Relaxed structures from a DFT study of interstitial H near the interface of amorphous HfO2 on monolayer MoS2

They can include metastable forms and reference structures, such as a clean host or a free molecule. Learned potentials proposed many of the starting structures, and made any amorphous part.

A periodic cell (H9Hf46Mo16O96S32, charge +1), relaxed in r2SCAN+rVV10:
199
Lattice="12.6898 0 0 0 10.9897 0 0 0 19.6023" pbc="T T T"
S 1.384 1.407 1.542
S 4.53 1.415 1.549
S 7.698 1.409 1.508
S 10.906 1.416 1.534
S 9.316 4.136 1.518
S 12.498 4.14 1.524
S 6.114 4.151 1.531
S 1.39 6.896 1.519
S 7.701 6.901 1.501
S 10.902 6.884 1.48
S 2.977 9.665 1.533
S 9.31 9.675 1.505
S 12.508 9.66 1.487
S 2.958 4.15 1.568
S 4.522 6.921 1.565
S 6.118 9.666 1.552
Mo 9.301 5.987 3.044
Mo 10.913 8.726 3.024
Mo 2.955 0.493 3.111
Mo 6.127 0.5 3.098
Mo 9.295 0.502 3.064
Mo 12.483 0.479 3.082
Mo 1.374 3.232 3.115
Mo 4.547 3.24 3.113
Mo 7.716 3.242 3.067
Mo 10.901 3.247 3.09
Mo 2.958 5.986 3.109
Mo 6.131 5.99 3.082
Mo 12.485 5.984 3.064
Mo 1.384 8.73 3.066
Mo 4.547 8.744 3.11
Mo 7.716 8.732 3.06
S 7.717 1.42 4.637
S 10.869 1.4 4.634
S 6.15 4.164 4.642
S 9.3 4.172 4.625
S 12.475 4.176 4.647
S 1.367 6.906 4.643
S 7.731 6.909 4.615
S 10.878 6.904 4.584
S 9.324 9.624 4.568
S 12.483 9.619 4.599
S 1.348 1.388 4.655
S 4.545 1.407 4.67
S 2.967 4.157 4.679
S 4.558 6.903 4.659
S 2.948 9.641 4.657
S 6.152 9.65 4.657
H 9.002 10.13 6.668
H 11.283 7.46 6.923
H 8.986 3.394 7.098
O 2.49 2.092 7.246
O 11.87 10.692 7.249
O 12.029 2.606 7.338
O 9.12 10.806 7.347
H 6.259 5.457 7.378
O 12.144 7.553 7.351
Hf 10.693 1.22 7.527
O 6.679 6.323 7.515
O 1.588 4.79 7.625
O 3.627 6.618 7.691
O 5.301 3.885 7.785
O 4.281 9.822 7.793
O 8.933 2.82 7.884
O 1.879 9.816 7.951
O 5.153 1.104 8.248
Hf 3.071 0.549 8.314
Hf 1.002 2.882 8.341
Hf 3.576 4.718 8.313
O 11.009 5.054 8.257
Hf 12.632 9.325 8.384
O 7.554 8.987 8.45
Hf 6.569 2.593 8.608
Hf 0.103 5.862 8.553
Hf 3.225 8.258 8.614
Hf 5.955 10.207 8.812
O 1.277 7.549 9.064
O 7.473 0.675 9.243
Hf 7.195 7.065 9.212
O 1.007 1.131 9.287
O 10.428 0.74 9.432
O 9.108 6.473 9.381
O 10.693 8.862 9.403
Hf 9.091 10.066 9.388
O 7.509 4.421 9.488
Hf 9.642 4.449 9.514
O 5.293 8.118 9.546
O 2.923 3.211 9.626
O 0.503 4.275 9.866
O 3.776 5.499 10.228
O 3.136 0.209 10.323
O 0.405 9.739 10.344
O 5.956 2.578 10.488
O 12.187 6.564 10.45
O 11.063 3.206 10.551
O 3.049 8.314 10.738
O 8.42 8.549 10.845
O 5.739 10.574 10.752
Hf 10.196 7.37 10.929
O 8.489 2.649 11.075
O 6.493 6.233 11.064
Hf 1.129 0.544 11.18
Hf 0.844 7.984 11.17
Hf 10.271 1.583 11.316
O 10.224 5.354 11.332
Hf 4.612 7.032 11.273
O 8.851 10.935 11.301
Hf 7.072 1.027 11.362
Hf 6.923 4.222 11.449
Hf 2.981 3.975 11.501
Hf 12.178 4.679 11.624
Hf 3.989 10.204 11.856
O 1.505 5.36 11.97
O 1.789 2.294 12.11
O 11.623 8.279 12.128
O 12.01 0.784 12.19
O 4.967 4.087 12.38
O 5.205 8.625 12.503
O 2.022 10.228 12.47
Hf 8.236 9.294 12.768
H 5.774 2.839 12.875
O 6.677 2.409 13.031
O 8.168 4.634 13.036
O 9.258 7.387 12.983
O 1.529 7.861 13.013
O 4.513 0.61 13.08
O 3.781 6.493 13.095
O 7.124 10.91 13.173
O 9.764 1.683 13.304
O 12.282 3.573 13.358
O 9.929 9.83 13.518
O 12.184 6.147 13.636
O 2.797 4.009 13.715
Hf 1.783 6.059 13.976
Hf 11.166 0.351 14.132
Hf 1.309 2.587 14.145
Hf 11.039 7.932 14.059
O 6.017 5.953 14.207
Hf 8.561 3.012 14.329
Hf 5.008 7.736 14.345
Hf 8.044 6.279 14.393
O 7.171 8.308 14.4
Hf 1.582 9.435 14.378
Hf 5.865 0.792 14.512
Hf 4.636 4.488 14.517
O 12.235 9.583 14.539
O 1.687 0.522 14.663
O 3.528 9.068 14.848
O 4.807 2.475 15.146
O 9.987 6.145 15.122
Hf 11.57 4.771 15.164
O 12.426 1.759 15.344
O 0.936 4.553 15.317
O 1.32 7.521 15.364
O 7.512 1.754 15.503
O 10.163 3.271 15.471
O 7.779 4.513 15.51
O 3.429 5.877 15.472
O 5.671 10.222 15.688
O 10.173 0.532 15.808
O 9.926 8.686 15.863
O 2.255 2.574 16.106
O 11.973 6.522 16.413
O 5.223 7.759 16.38
O 7.851 6.902 16.468
O 5.266 4.504 16.6
Hf 7.068 8.845 16.629
O 1.624 9.653 16.642
Hf 1.269 0.697 16.712
Hf 3.871 9.48 16.866
Hf 11.225 2.062 17.054
Hf 4.216 2.43 17.101
O 11.826 4.063 17.149
Hf 10.158 7.09 17.104
O 8.062 10.504 17.116
Hf 0.802 7.712 17.242
O 3.33 0.505 17.293
Hf 1.215 3.966 17.293
Hf 7.195 5.052 17.342
Hf 10.246 10.164 17.345
O 12.062 0.099 17.398
Hf 7.745 1.523 17.491
Hf 3.791 5.988 17.461
O 1.613 5.907 17.835
O 3.037 7.899 17.823
O 5.799 1.531 17.885
O 11.58 8.446 17.927
O 0.533 2.188 18.01
O 3.239 3.984 18.041
O 7.823 3.406 18.122
O 9.733 1.235 18.193
O 9.154 5.639 18.225
O 8.911 8.492 18.232
O 5.635 9.401 18.16
O 5.667 6.062 18.52
H 5.827 10.258 18.568
H 9.535 4.871 18.668
H 5.828 6.814 19.103
H 8.791 8.331 19.175

A periodic cell (H9Hf46Mo16O96S32, net moment 1 μB), relaxed in r2SCAN+rVV10:
199
Lattice="12.6898 0 0 0 10.9897 0 0 0 19.6023" pbc="T T T"
S 1.37 1.398 1.538
S 4.517 1.405 1.542
S 7.689 1.4 1.504
S 10.893 1.407 1.533
S 6.102 4.142 1.522
S 9.305 4.128 1.514
S 12.484 4.132 1.525
S 1.377 6.887 1.52
S 7.691 6.891 1.496
S 10.891 6.876 1.48
S 12.494 9.649 1.487
S 2.962 9.655 1.529
S 6.106 9.653 1.543
S 9.3 9.668 1.507
S 2.943 4.141 1.565
S 4.509 6.909 1.558
Mo 9.289 5.978 3.042
Mo 10.901 8.717 3.025
Mo 2.942 0.484 3.106
Mo 6.115 0.489 3.09
Mo 9.283 0.494 3.064
Mo 12.47 0.469 3.079
Mo 1.36 3.222 3.113
Mo 4.535 3.23 3.106
Mo 7.704 3.233 3.062
Mo 10.888 3.237 3.089
Mo 2.947 5.977 3.107
Mo 6.119 5.981 3.074
Mo 12.473 5.975 3.065
Mo 1.372 8.721 3.067
Mo 4.535 8.734 3.103
Mo 7.702 8.723 3.056
S 7.703 1.411 4.633
S 10.857 1.389 4.635
S 6.137 4.156 4.636
S 9.286 4.162 4.623
S 12.461 4.165 4.647
S 1.356 6.896 4.643
S 7.717 6.899 4.612
S 10.865 6.894 4.586
S 9.309 9.615 4.567
S 12.471 9.61 4.6
S 1.335 1.377 4.65
S 4.534 1.397 4.664
S 2.957 4.146 4.675
S 4.549 6.894 4.653
S 2.939 9.633 4.654
S 6.138 9.641 4.651
H 9.008 10.105 6.681
H 11.247 7.433 6.993
H 9.021 3.397 7.141
O 2.466 2.002 7.202
O 12.051 2.568 7.324
O 11.889 10.654 7.268
H 6.282 5.432 7.404
O 12.134 7.51 7.367
O 9.135 10.787 7.351
Hf 10.714 1.187 7.545
O 6.699 6.303 7.528
O 1.583 4.744 7.589
O 3.631 6.61 7.609
O 5.313 3.867 7.762
O 4.299 9.774 7.821
O 8.945 2.803 7.908
O 1.9 9.755 7.966
O 5.151 1.083 8.247
Hf 3.083 0.497 8.308
Hf 1.029 2.834 8.328
Hf 3.58 4.718 8.251
O 11.007 4.986 8.318
Hf 12.654 9.279 8.405
O 7.552 8.976 8.467
Hf 6.576 2.592 8.643
Hf 0.099 5.806 8.554
Hf 3.261 8.192 8.65
Hf 5.968 10.212 8.834
O 1.3 7.487 9.062
O 7.48 0.682 9.242
Hf 7.192 7.045 9.241
O 1.019 1.089 9.288
O 10.453 0.708 9.442
O 9.107 6.428 9.408
O 10.695 8.841 9.404
Hf 9.091 10.053 9.404
O 7.47 4.401 9.532
O 2.966 3.162 9.55
Hf 9.606 4.399 9.587
O 5.28 8.045 9.581
O 0.571 4.244 9.875
O 3.688 5.529 10.132
O 3.142 0.146 10.313
O 12.183 6.526 10.437
O 0.436 9.677 10.362
O 5.927 2.562 10.509
O 11.109 3.176 10.563
O 3.062 8.256 10.795
O 8.436 8.537 10.838
O 5.766 10.568 10.763
Hf 10.202 7.34 10.933
O 8.536 2.652 11.013
O 6.539 6.24 11.085
Hf 1.129 0.503 11.187
Hf 0.87 7.904 11.172
Hf 10.286 1.565 11.319
Hf 4.624 6.879 11.333
O 8.847 10.933 11.309
Hf 7.072 1.07 11.415
Hf 2.967 3.917 11.428
O 10.251 5.324 11.367
Hf 6.858 4.179 11.535
Hf 12.204 4.651 11.62
Hf 4.011 10.13 11.821
O 1.513 5.4 11.968
O 1.649 2.321 12.067
O 11.627 8.253 12.12
O 12.007 0.724 12.19
H 4.019 2.065 12.207
O 4.905 4.432 12.246
O 5.258 8.586 12.459
O 2.07 10.253 12.493
Hf 8.247 9.302 12.749
O 4.532 0.666 12.972
O 6.826 2.454 13.029
O 8.19 4.691 13.031
O 9.267 7.394 12.98
O 1.489 7.887 13.035
O 3.746 6.594 13.201
O 7.108 10.885 13.167
O 9.791 1.695 13.302
O 12.261 3.583 13.376
O 9.939 9.833 13.517
O 12.192 6.158 13.649
O 2.802 3.995 13.665
Hf 1.785 6.069 13.982
Hf 11.166 0.353 14.138
Hf 1.298 2.607 14.133
Hf 11.054 7.939 14.051
O 6.017 5.997 14.22
Hf 8.527 3.028 14.273
Hf 5.049 7.806 14.332
Hf 5.894 0.904 14.441
Hf 4.64 4.497 14.45
Hf 8.053 6.299 14.392
O 7.203 8.342 14.401
Hf 1.595 9.455 14.38
O 12.245 9.586 14.551
O 1.695 0.549 14.659
O 3.557 9.132 14.824
O 4.781 2.512 15.118
O 9.993 6.177 15.13
Hf 11.557 4.781 15.159
O 12.432 1.764 15.345
O 0.929 4.553 15.303
O 1.383 7.534 15.379
O 7.511 1.788 15.519
O 10.167 3.276 15.467
O 7.8 4.535 15.504
O 3.396 5.77 15.504
O 5.709 10.306 15.637
O 10.172 0.541 15.814
O 9.92 8.72 15.878
O 2.259 2.596 16.104
O 11.991 6.563 16.395
O 5.24 7.819 16.365
O 7.849 6.939 16.474
O 5.288 4.505 16.601
Hf 7.086 8.904 16.591
O 1.636 9.681 16.639
Hf 1.273 0.726 16.709
Hf 3.888 9.517 16.846
Hf 11.217 2.098 17.035
Hf 4.226 2.466 17.086
O 11.83 4.098 17.148
Hf 10.173 7.12 17.102
Hf 0.822 7.733 17.24
O 8.074 10.54 17.164
O 3.338 0.535 17.29
Hf 1.221 3.989 17.281
Hf 7.2 5.079 17.324
O 12.068 0.128 17.406
Hf 10.256 10.191 17.356
Hf 7.746 1.565 17.494
Hf 3.793 5.984 17.454
O 3.06 7.917 17.8
O 5.799 1.571 17.901
O 1.616 5.926 17.853
O 11.602 8.469 17.933
O 0.537 2.222 18.007
O 7.824 3.444 18.14
O 3.244 3.996 18.056
O 5.644 9.477 18.13
O 9.741 1.285 18.195
O 9.172 5.664 18.218
O 8.941 8.513 18.246
O 5.671 6.1 18.508
H 5.83 10.357 18.492
H 9.551 4.876 18.626
H 5.831 6.899 19.025
H 8.814 8.336 19.183

A periodic cell (H9Hf46Mo16O96S32, net moment 1 μB), relaxed in r2SCAN+rVV10:
199
Lattice="12.6898 0 0 0 10.9897 0 0 0 19.6023" pbc="T T T"
S 1.342 1.415 1.53
S 4.49 1.425 1.532
S 7.661 1.418 1.495
S 10.868 1.424 1.537
S 9.282 4.142 1.514
S 12.456 4.144 1.519
S 6.077 4.156 1.516
S 1.349 6.905 1.506
S 4.481 6.93 1.544
S 7.668 6.906 1.488
S 10.865 6.887 1.473
S 2.936 9.676 1.515
S 6.08 9.678 1.534
S 9.275 9.681 1.5
S 12.47 9.666 1.475
S 2.916 4.156 1.555
Mo 9.262 5.99 3.036
Mo 1.346 8.738 3.05
Mo 7.667 8.738 3.041
Mo 10.883 8.729 3.01
Mo 2.915 0.504 3.091
Mo 6.085 0.508 3.079
Mo 9.248 0.51 3.055
Mo 12.447 0.477 3.069
Mo 1.336 3.238 3.102
Mo 4.506 3.249 3.093
Mo 7.677 3.25 3.053
Mo 10.859 3.256 3.087
Mo 2.92 5.992 3.089
Mo 6.09 5.997 3.06
Mo 12.448 5.989 3.052
Mo 4.508 8.756 3.086
S 9.282 9.624 4.545
S 1.31 1.392 4.629
S 4.507 1.415 4.646
S 7.672 1.428 4.621
S 10.828 1.398 4.627
S 6.109 4.176 4.619
S 9.257 4.178 4.616
S 12.44 4.184 4.634
S 1.335 6.913 4.621
S 4.52 6.914 4.629
S 7.687 6.916 4.593
S 10.843 6.911 4.572
S 12.449 9.622 4.582
S 2.914 9.652 4.634
S 6.11 9.66 4.634
S 2.933 4.168 4.66
H 8.996 10.087 6.644
H 11.395 7.412 6.809
H 8.967 3.374 7.096
O 2.445 1.99 7.199
O 12.05 2.549 7.331
O 11.904 10.645 7.288
O 9.14 10.742 7.341
H 6.303 5.416 7.352
O 12.181 7.49 7.37
Hf 10.71 1.165 7.477
O 6.677 6.293 7.537
O 1.589 4.739 7.67
O 3.626 6.602 7.653
O 5.341 3.853 7.778
O 4.301 9.786 7.809
O 8.918 2.817 7.896
O 1.897 9.772 7.987
O 5.176 1.075 8.25
Hf 3.106 0.507 8.309
Hf 1.031 2.812 8.306
Hf 3.622 4.713 8.262
O 11.094 4.919 8.351
Hf 12.655 9.276 8.427
Hf 0.116 5.837 8.544
O 7.567 8.929 8.479
Hf 6.601 2.559 8.623
Hf 3.24 8.225 8.624
Hf 5.988 10.172 8.813
O 1.295 7.49 9.083
O 7.499 0.646 9.232
Hf 7.197 6.977 9.249
O 1.029 1.099 9.309
O 10.433 0.731 9.401
O 9.139 6.421 9.37
O 10.708 8.847 9.422
Hf 9.093 10.047 9.381
O 2.995 3.144 9.515
O 7.49 4.44 9.528
Hf 9.619 4.381 9.562
O 5.3 8.057 9.551
O 0.745 4.201 10.074
O 3.691 5.494 10.196
O 3.167 0.167 10.313
O 12.14 6.511 10.399
O 0.451 9.659 10.388
O 5.991 2.532 10.503
O 11.149 3.207 10.568
O 3.043 8.294 10.742
O 8.43 8.518 10.849
O 5.806 10.523 10.752
Hf 10.194 7.354 10.923
O 8.579 2.682 10.955
O 6.444 6.156 11.112
Hf 1.147 0.475 11.188
Hf 0.866 7.856 11.198
Hf 10.319 1.566 11.283
Hf 2.57 4.027 11.269
Hf 4.586 7.004 11.269
O 8.876 10.926 11.303
Hf 7.096 1.019 11.409
O 10.191 5.332 11.37
Hf 6.962 4.135 11.521
Hf 12.113 4.704 11.678
Hf 4.049 10.242 11.867
O 1.39 5.62 11.951
O 1.75 2.274 12.094
O 11.644 8.213 12.123
O 12.029 0.744 12.171
O 4.901 3.947 12.339
H 4.886 2.969 12.367
O 5.18 8.607 12.496
O 2.119 10.291 12.524
Hf 8.259 9.281 12.761
O 4.65 0.772 12.918
O 6.939 2.411 13.003
O 8.234 4.675 13.042
O 9.276 7.389 12.998
O 1.558 7.928 13.045
O 3.798 6.447 13.096
O 7.13 10.853 13.184
O 9.819 1.718 13.268
O 12.306 3.606 13.372
O 9.956 9.834 13.503
O 2.711 4.093 13.607
O 12.174 6.169 13.687
Hf 1.755 6.104 13.998
Hf 11.173 0.376 14.128
Hf 1.323 2.615 14.148
Hf 11.043 7.959 14.072
O 6.017 5.912 14.168
Hf 8.558 3.021 14.297
Hf 5.014 7.724 14.332
Hf 8.056 6.285 14.404
O 7.162 8.296 14.377
Hf 1.604 9.48 14.4
Hf 5.932 0.907 14.457
Hf 4.579 4.518 14.492
O 12.254 9.613 14.52
O 1.732 0.565 14.675
O 3.557 9.088 14.836
O 4.772 2.515 15.1
Hf 11.563 4.802 15.221
O 9.996 6.185 15.154
O 12.445 1.771 15.335
O 0.934 4.591 15.344
O 1.302 7.559 15.388
O 7.52 1.8 15.538
O 10.199 3.276 15.472
O 7.815 4.532 15.515
O 3.417 5.915 15.469
O 5.691 10.319 15.644
O 10.177 0.548 15.793
O 9.931 8.717 15.863
O 2.265 2.628 16.095
O 5.243 7.805 16.354
O 11.977 6.535 16.479
O 7.845 6.936 16.467
O 5.259 4.533 16.558
Hf 7.075 8.895 16.596
O 1.639 9.693 16.642
Hf 1.281 0.736 16.717
Hf 3.898 9.531 16.844
Hf 11.228 2.091 17.044
Hf 4.227 2.472 17.085
Hf 10.158 7.132 17.129
O 8.07 10.543 17.113
O 11.833 4.083 17.183
O 3.341 0.548 17.28
Hf 1.226 4.001 17.313
Hf 7.203 5.076 17.334
Hf 0.812 7.751 17.27
Hf 10.25 10.202 17.349
O 12.07 0.133 17.385
Hf 7.739 1.554 17.524
Hf 3.795 6.023 17.467
O 3.056 7.94 17.794
O 5.79 1.584 17.893
O 1.633 5.946 17.851
O 11.585 8.5 17.926
O 0.555 2.216 18.006
O 3.252 4.018 18.035
O 7.825 3.439 18.128
O 5.649 9.443 18.123
O 9.743 1.265 18.18
O 9.149 5.666 18.215
O 8.914 8.533 18.228
O 5.667 6.07 18.497
H 5.839 10.273 18.582
H 9.515 4.926 18.717
H 5.829 6.722 19.19
H 8.784 8.429 19.178

A periodic cell (H9Hf46Mo16O96S32, charge -1), relaxed in r2SCAN+rVV10:
199
Lattice="12.6898 0 0 0 10.9897 0 0 0 19.6023" pbc="T T T"
S 1.393 1.398 1.543
S 4.538 1.404 1.548
S 7.709 1.399 1.508
S 10.915 1.406 1.532
S 6.123 4.144 1.524
S 9.326 4.128 1.516
S 12.507 4.132 1.53
S 1.401 6.886 1.527
S 7.712 6.892 1.5
S 10.915 6.875 1.483
S 12.517 9.647 1.492
S 2.984 9.654 1.536
S 6.128 9.653 1.55
S 9.322 9.664 1.507
S 2.966 4.142 1.57
S 4.531 6.908 1.562
Mo 9.312 5.978 3.044
Mo 10.922 8.716 3.03
Mo 2.964 0.484 3.114
Mo 6.137 0.49 3.096
Mo 9.307 0.493 3.066
Mo 12.491 0.47 3.082
Mo 1.383 3.222 3.119
Mo 4.558 3.23 3.111
Mo 7.725 3.233 3.064
Mo 10.909 3.235 3.092
Mo 2.971 5.978 3.115
Mo 6.141 5.982 3.078
Mo 12.495 5.974 3.071
Mo 1.393 8.72 3.074
Mo 4.557 8.732 3.11
Mo 7.727 8.723 3.061
S 7.728 1.411 4.636
S 10.88 1.388 4.64
S 6.16 4.156 4.639
S 9.309 4.161 4.625
S 7.74 6.898 4.616
S 10.886 6.893 4.59
S 9.334 9.616 4.574
S 12.49 9.613 4.607
S 1.355 1.377 4.656
S 4.556 1.398 4.67
S 2.981 4.145 4.681
S 12.481 4.163 4.653
S 1.377 6.896 4.651
S 4.574 6.894 4.659
S 2.96 9.632 4.661
S 6.162 9.641 4.656
H 9.089 10.095 6.715
H 11.179 7.481 7.056
O 2.484 1.992 7.199
H 9.045 3.374 7.165
O 12.063 2.554 7.33
O 11.88 10.641 7.294
H 6.298 5.376 7.439
O 12.088 7.532 7.376
O 9.137 10.799 7.372
O 6.72 6.25 7.534
Hf 10.721 1.181 7.62
O 1.577 4.739 7.561
O 3.621 6.614 7.553
O 5.32 3.856 7.776
O 4.289 9.763 7.791
O 8.964 2.778 7.929
O 1.89 9.747 7.961
O 5.148 1.062 8.238
Hf 3.584 4.729 8.223
Hf 3.081 0.477 8.306
Hf 1.045 2.828 8.328
O 10.968 4.966 8.287
Hf 0.061 5.793 8.51
O 7.576 8.949 8.467
Hf 12.645 9.282 8.454
Hf 3.242 8.185 8.618
Hf 6.568 2.553 8.681
Hf 5.982 10.183 8.788
O 1.287 7.468 9.028
O 7.472 0.665 9.25
Hf 7.189 7.024 9.242
O 1.028 1.074 9.278
O 9.096 6.418 9.414
O 10.69 8.856 9.43
O 10.456 0.691 9.502
O 2.959 3.213 9.533
O 5.28 8.027 9.521
Hf 9.071 10.064 9.451
O 7.475 4.347 9.562
Hf 9.595 4.385 9.593
O 0.546 4.246 9.843
O 3.661 5.585 10.095
O 3.164 0.183 10.312
O 12.131 6.521 10.362
O 0.483 9.661 10.405
O 5.895 2.52 10.529
O 11.061 3.152 10.565
O 3.053 8.299 10.749
O 5.806 10.446 10.713
Hf 10.192 7.344 10.938
O 8.449 8.551 10.873
O 8.483 2.608 11.104
O 6.495 6.203 11.068
Hf 1.158 0.545 11.205
Hf 0.861 7.832 11.154
Hf 4.613 6.955 11.282
O 8.809 10.944 11.347
Hf 10.242 1.554 11.411
Hf 2.863 4.032 11.389
O 10.237 5.321 11.368
Hf 6.952 1.016 11.502
Hf 6.838 4.136 11.565
Hf 12.166 4.636 11.597
Hf 4.038 10.189 11.834
O 1.587 2.452 11.926
O 1.463 5.533 11.874
O 11.648 8.174 12.125
O 12.035 0.71 12.188
O 4.836 4.282 12.231
O 5.21 8.596 12.472
O 2.152 10.385 12.583
O 4.903 0.691 12.758
Hf 8.355 9.346 12.811
O 8.203 4.686 13.023
O 9.261 7.396 12.997
O 1.489 7.941 13.013
O 6.831 2.486 13.086
O 3.714 6.586 13.105
O 12.215 3.624 13.338
O 7.26 10.919 13.31
O 9.913 1.723 13.398
O 10.079 9.86 13.502
O 2.727 4.123 13.617
O 12.219 6.137 13.647
H 2.876 1.633 13.877
Hf 1.76 6.088 13.957
Hf 1.348 2.613 14.147
O 5.989 5.963 14.138
Hf 11.056 7.856 14.076
Hf 11.417 0.328 14.201
Hf 8.557 3.015 14.28
Hf 4.99 7.755 14.317
Hf 4.614 4.467 14.381
Hf 8.026 6.283 14.373
O 7.164 8.329 14.385
Hf 1.577 9.434 14.388
Hf 5.914 0.932 14.472
O 0.986 0.433 14.669
O 12.219 9.398 14.675
O 3.562 9.2 14.811
O 4.812 2.542 15.149
O 9.965 6.113 15.114
Hf 11.572 4.728 15.151
O 0.949 4.617 15.333
O 3.461 5.846 15.435
O 1.474 7.532 15.376
O 7.529 1.792 15.544
O 12.401 2.123 15.471
O 7.734 4.524 15.483
O 10.091 3.321 15.592
O 5.693 10.353 15.685
O 10.273 0.538 15.797
O 9.763 8.71 15.872
O 2.241 2.566 16.122
O 11.953 6.689 16.247
O 5.238 7.83 16.331
O 7.817 6.91 16.453
Hf 7.112 8.9 16.537
O 5.256 4.521 16.619
O 1.633 9.709 16.636
Hf 1.203 0.765 16.756
Hf 3.904 9.551 16.84
Hf 11.182 2.182 17.096
Hf 4.204 2.498 17.088
Hf 10.123 7.12 17.067
O 8.068 10.557 17.139
O 11.798 4.216 17.221
Hf 0.79 7.773 17.189
O 3.307 0.55 17.283
Hf 1.187 4.022 17.286
Hf 7.164 5.075 17.305
Hf 10.224 10.215 17.326
Hf 3.784 6.024 17.41
O 12.062 0.177 17.453
Hf 7.711 1.571 17.515
O 1.572 5.977 17.819
O 3.072 7.947 17.791
O 5.764 1.602 17.93
O 11.547 8.491 17.894
O 3.203 4.046 18.033
O 0.511 2.279 18.077
O 7.822 3.456 18.143
O 5.672 9.413 18.132
O 9.699 1.262 18.203
O 9.136 5.696 18.235
O 8.88 8.506 18.228
O 5.647 6.157 18.494
H 5.886 10.26 18.549
H 9.528 4.896 18.602
H 5.807 7.031 18.876
H 8.719 8.28 19.149
